Relaxed structures: Pm-3n V3Ge(110) on P63/mmc Zn(0001)

2 cells of V3Ge(110) on 10 of Zn(0001), with [001] along [1-100]; the film is strained by −1.8% and −3.8% in the plane and +2.6% along its normal. The learned potential PET-MAD placed the film on the substrate, for up to three pairs of terminations. DFT then relaxed up to 6 Å on each side of the interface, with the rest of the substrate held and the rest of the film rigid, and the same atoms of each slab alone.

The interface (16 Ge, 48 V and 50 Zn atoms), relaxed in r2SCAN+rVV10:
114
Lattice="0 4.5514 0 -13.1388 0 0 0 0 38.4" pbc="T T F"
Zn -11.833 0.759 7.423
Zn -9.205 0.759 7.423
Zn -6.577 0.759 7.423
Zn -3.949 0.759 7.423
Zn -1.322 0.759 7.423
Zn -10.519 3.034 7.423
Zn -7.891 3.034 7.423
Zn -5.263 3.034 7.423
Zn -2.636 3.034 7.423
Zn -0.008 3.034 7.423
Zn -10.516 1.516 9.801
Zn -7.888 1.516 9.801
Zn -5.261 1.516 9.801
Zn -2.633 1.516 9.801
Zn -0.005 1.516 9.801
Zn -11.83 3.792 9.801
Zn -9.202 3.792 9.801
Zn -6.574 3.792 9.801
Zn -3.947 3.792 9.801
Zn -1.319 3.792 9.801
Zn -11.825 0.759 12.097
Zn -9.197 0.759 12.097
Zn -6.569 0.759 12.097
Zn -3.942 0.759 12.097
Zn -1.314 0.759 12.097
Zn -10.511 3.034 12.097
Zn -7.883 3.034 12.097
Zn -5.255 3.034 12.097
Zn -2.628 3.034 12.097
Zn 0 3.034 12.097
Zn -9.192 2.224 14.208
Zn -0.017 4.493 14.212
Zn -2.599 1.473 14.254
Zn -6.612 3.75 14.257
Zn -5.25 1.531 14.368
Zn -3.963 3.807 14.368
Zn -11.969 2.212 14.495
Zn -10.376 4.492 14.502
Zn -7.508 1.19 15.762
Zn -1.716 3.464 15.762
Zn -1.073 1.196 16.145
Zn -8.149 3.474 16.146
Zn -5.275 0.19 16.631
Zn -11.851 0.381 16.626
Zn -3.953 2.466 16.631
Zn -10.512 2.656 16.626
Zn -9.511 0.363 17.525
Zn -12.855 2.64 17.523
Zn -2.927 0.226 17.553
Zn -6.301 2.501 17.556
V -7.069 0.228 18.479
V -0.467 0.312 18.542
V -2.158 2.503 18.479
V -8.759 2.586 18.543
V -4.602 1.369 19.225
V -4.627 3.644 19.223
V -11.185 1.401 19.268
V -11.183 3.677 19.265
V -8.693 0.239 20.045
V -0.536 2.515 20.045
V -2.113 0.228 20.057
V -7.117 2.504 20.058
Ge -12.809 0.248 20.998
Ge -6.243 0.234 20.966
Ge -9.56 2.523 20.998
Ge -2.987 2.51 20.966
V -3.791 0.237 21.818
V -10.365 0.25 21.835
V -12.005 2.526 21.836
V -5.438 2.513 21.818
V -7.893 1.366 22.664
V -1.334 1.371 22.67
V -7.898 3.647 22.671
V -1.338 3.642 22.665
V -12.005 0.225 23.492
V -5.437 0.222 23.479
V -10.363 2.502 23.492
V -3.792 2.499 23.48
Ge -9.541 0.228 24.367
Ge -2.972 0.228 24.367
Ge -12.828 2.501 24.366
Ge -6.259 2.501 24.366
V -7.074 0.225 25.256
V -0.505 0.225 25.256
V -8.724 2.504 25.257
V -2.155 2.504 25.257
V -11.186 1.366 26.074
V -4.617 1.366 26.074
V -11.185 3.64 26.072
V -4.616 3.64 26.072
V -8.727 0.226 26.905
V -2.157 0.226 26.905
V -7.074 2.502 26.902
V -0.504 2.502 26.902
Ge -12.842 0.226 27.768
Ge -6.272 0.226 27.768
Ge -9.53 2.502 27.77
Ge -2.96 2.502 27.77
V -10.439 0.226 28.647
V -3.87 0.226 28.647
V -11.933 2.502 28.647
V -5.364 2.502 28.647
V -7.903 1.365 29.464
V -1.333 1.365 29.464
V -7.9 3.642 29.462
V -1.331 3.642 29.462
V -12.094 0.229 30.346
V -5.525 0.229 30.346
V -10.279 2.501 30.345
V -3.71 2.501 30.345
Ge -9.575 0.225 31.064
Ge -3.006 0.225 31.064
Ge -12.801 2.504 31.064
Ge -6.231 2.504 31.064

The strained slab of Pm-3n V3Ge(110) alone (16 Ge and 48 V atoms), relaxed in r2SCAN+rVV10:
64
Lattice="0 4.5514 0 -13.1388 0 0 0 0 25.6" pbc="T T F"
V -6.894 0.207 6.526
V -0.325 0.207 6.526
V -8.913 2.485 6.526
V -2.344 2.485 6.526
V -11.188 1.349 7.375
V -4.619 1.349 7.375
V -11.189 3.625 7.385
V -4.62 3.625 7.385
V -8.689 0.211 7.897
V -2.119 0.211 7.897
V -7.118 2.486 7.897
V -0.549 2.486 7.897
Ge -12.857 0.211 9.014
Ge -6.287 0.211 9.014
Ge -9.52 2.486 9.014
Ge -2.95 2.486 9.014
V -10.39 0.21 9.855
V -3.82 0.21 9.855
V -11.987 2.486 9.854
V -5.418 2.486 9.854
V -7.904 1.348 10.676
V -1.335 1.348 10.676
V -7.904 3.624 10.676
V -1.334 3.624 10.676
V -12.002 0.211 11.497
V -5.433 0.211 11.497
V -10.373 2.487 11.498
V -3.804 2.487 11.498
Ge -9.545 0.212 12.38
Ge -2.975 0.212 12.38
Ge -12.831 2.485 12.379
Ge -6.262 2.485 12.379
V -7.078 0.208 13.269
V -0.508 0.208 13.269
V -8.728 2.488 13.27
V -2.158 2.488 13.27
V -11.19 1.35 14.087
V -4.62 1.35 14.087
V -11.189 3.624 14.085
V -4.619 3.624 14.085
V -8.73 0.21 14.919
V -2.161 0.21 14.919
V -7.077 2.486 14.916
V -0.508 2.486 14.916
Ge -12.845 0.21 15.782
Ge -6.276 0.21 15.782
Ge -9.533 2.486 15.783
Ge -2.964 2.486 15.783
V -10.442 0.21 16.66
V -3.873 0.21 16.66
V -11.936 2.486 16.66
V -5.367 2.486 16.66
V -7.906 1.349 17.477
V -1.337 1.349 17.477
V -7.904 3.626 17.476
V -1.334 3.626 17.476
V -12.098 0.213 18.36
V -5.528 0.213 18.36
V -10.283 2.485 18.358
V -3.713 2.485 18.358
Ge -9.579 0.209 19.077
Ge -3.009 0.209 19.077
Ge -12.804 2.488 19.078
Ge -6.235 2.488 19.078

The interface (16 Ge, 48 V and 50 Zn atoms), relaxed in r2SCAN+rVV10:
114
Lattice="0 4.5514 0 -13.1388 0 0 0 0 38.4" pbc="T T F"
Zn -11.833 0.759 7.171
Zn -9.205 0.759 7.171
Zn -6.577 0.759 7.171
Zn -3.949 0.759 7.171
Zn -1.322 0.759 7.171
Zn -10.519 3.034 7.171
Zn -7.891 3.034 7.171
Zn -5.263 3.034 7.171
Zn -2.636 3.034 7.171
Zn -0.008 3.034 7.171
Zn -10.516 1.516 9.549
Zn -7.888 1.516 9.549
Zn -5.261 1.516 9.549
Zn -2.633 1.516 9.549
Zn -0.005 1.516 9.549
Zn -11.83 3.792 9.549
Zn -9.202 3.792 9.549
Zn -6.574 3.792 9.549
Zn -3.947 3.792 9.549
Zn -1.319 3.792 9.549
Zn -11.825 0.759 11.845
Zn -9.197 0.759 11.845
Zn -6.569 0.759 11.845
Zn -3.942 0.759 11.845
Zn -1.314 0.759 11.845
Zn -10.511 3.034 11.845
Zn -7.883 3.034 11.845
Zn -5.255 3.034 11.845
Zn -2.628 3.034 11.845
Zn 0 3.034 11.845
Zn -10.549 1.542 13.957
Zn -2.59 1.537 14.004
Zn -9.157 3.819 13.972
Zn -3.993 3.815 14.016
Zn -11.815 3.823 14.144
Zn -13.103 1.516 14.199
Zn -7.894 1.544 14.154
Zn -6.585 3.792 14.151
Zn -1.26 3.809 14.556
Zn -5.357 1.535 14.774
Zn -9.551 0.607 16.113
Zn -10.16 2.875 16.112
Zn -3.318 0.432 16.224
Zn -3.227 2.701 16.22
Zn -0.749 1.568 16.67
Zn -7.201 1.66 16.714
Zn -12.508 3.877 16.739
Zn -5.776 3.876 16.679
Zn -11.532 1.564 17.647
Zn -4.941 1.593 17.711
Ge -8.251 3.875 17.819
Ge -1.693 3.86 17.887
V -9.024 1.617 18.553
V -2.452 1.581 18.621
V -10.721 3.866 18.586
V -4.15 3.863 18.641
V -6.576 0.454 19.433
V 0 0.458 19.403
V -0.003 2.727 19.434
V -6.578 2.75 19.402
V -10.662 1.601 20.162
V -4.091 1.595 20.204
V -9.088 3.885 20.222
V -2.517 3.867 20.281
Ge -8.229 1.605 21.105
Ge -1.646 1.592 21.129
Ge -11.506 3.874 21.117
Ge -4.95 3.872 21.136
V -12.333 1.596 21.966
V -5.782 1.598 21.965
V -7.393 3.875 21.968
V -0.808 3.87 21.978
V -9.868 0.46 22.809
V -3.298 0.457 22.823
V -9.868 2.739 22.811
V -3.298 2.737 22.82
V -7.408 1.598 23.636
V -0.838 1.598 23.636
V -12.33 3.875 23.634
V -5.761 3.875 23.634
Ge -11.511 1.6 24.524
Ge -4.941 1.6 24.524
Ge -8.228 3.873 24.523
Ge -1.659 3.873 24.523
V -9.044 1.597 25.413
V -2.475 1.597 25.413
V -10.694 3.876 25.414
V -4.125 3.876 25.414
V -6.585 0.467 26.221
V -0.016 0.467 26.221
V -6.585 2.734 26.222
V -0.015 2.734 26.222
V -10.687 1.6 27.059
V -4.118 1.6 27.059
V -9.024 3.876 27.085
V -2.455 3.876 27.085
Ge -8.227 1.6 27.9
Ge -1.657 1.6 27.9
Ge -11.519 3.877 27.899
Ge -4.95 3.877 27.899
V -12.414 1.601 28.837
V -5.844 1.601 28.837
V -7.369 3.876 28.936
V -0.8 3.876 28.936
V -9.879 0.476 29.575
V -3.31 0.476 29.575
V -9.883 2.726 29.57
V -3.314 2.726 29.57
V -7.455 1.601 30.426
V -0.885 1.601 30.426
V -12.149 3.878 30.447
V -5.58 3.878 30.447
Ge -11.521 1.601 31.269
Ge -4.952 1.601 31.269

The strained slab of Pm-3n V3Ge(110) alone (16 Ge and 48 V atoms), relaxed in r2SCAN+rVV10:
64
Lattice="0 4.5514 0 -13.1388 0 0 0 0 26.88" pbc="T T F"
Ge -8.118 3.864 6.665
Ge -1.549 3.865 6.665
V -8.736 1.588 7.48
V -2.167 1.59 7.48
V -10.656 3.861 7.543
V -4.087 3.863 7.543
V -13.115 0.474 8.398
V -6.545 0.474 8.397
V -13.114 2.702 8.396
V -6.545 2.702 8.397
V -10.614 1.588 8.994
V -4.044 1.588 8.994
V -9.077 3.864 9.087
V -2.508 3.864 9.087
Ge -8.219 1.588 10.052
Ge -1.65 1.588 10.052
Ge -11.472 3.864 10.054
Ge -4.903 3.864 10.054
V -12.323 1.589 10.888
V -5.754 1.589 10.888
V -7.359 3.863 10.916
V -0.79 3.864 10.916
V -9.854 0.455 11.725
V -3.284 0.455 11.725
V -9.854 2.723 11.725
V -3.284 2.723 11.725
V -7.396 1.588 12.552
V -0.826 1.588 12.552
V -12.318 3.865 12.551
V -5.749 3.865 12.551
Ge -11.499 1.59 13.441
Ge -4.929 1.59 13.441
Ge -8.216 3.864 13.439
Ge -1.647 3.864 13.439
V -9.032 1.587 14.329
V -2.463 1.587 14.329
V -10.682 3.866 14.33
V -4.112 3.866 14.33
V -6.573 0.457 15.137
V -0.004 0.457 15.137
V -6.573 2.724 15.138
V -0.003 2.724 15.138
V -10.675 1.59 15.975
V -4.106 1.59 15.975
V -9.012 3.866 16.001
V -2.443 3.866 16.001
Ge -8.215 1.59 16.817
Ge -1.645 1.59 16.817
Ge -11.507 3.867 16.815
Ge -4.938 3.867 16.815
V -12.402 1.591 17.753
V -5.832 1.591 17.753
V -7.357 3.866 17.853
V -0.788 3.866 17.853
V -9.867 0.466 18.491
V -3.298 0.466 18.491
V -9.871 2.716 18.486
V -3.302 2.716 18.486
V -7.443 1.591 19.343
V -0.873 1.591 19.343
V -12.137 3.868 19.364
V -5.567 3.868 19.364
Ge -11.509 1.591 20.186
Ge -4.939 1.591 20.186
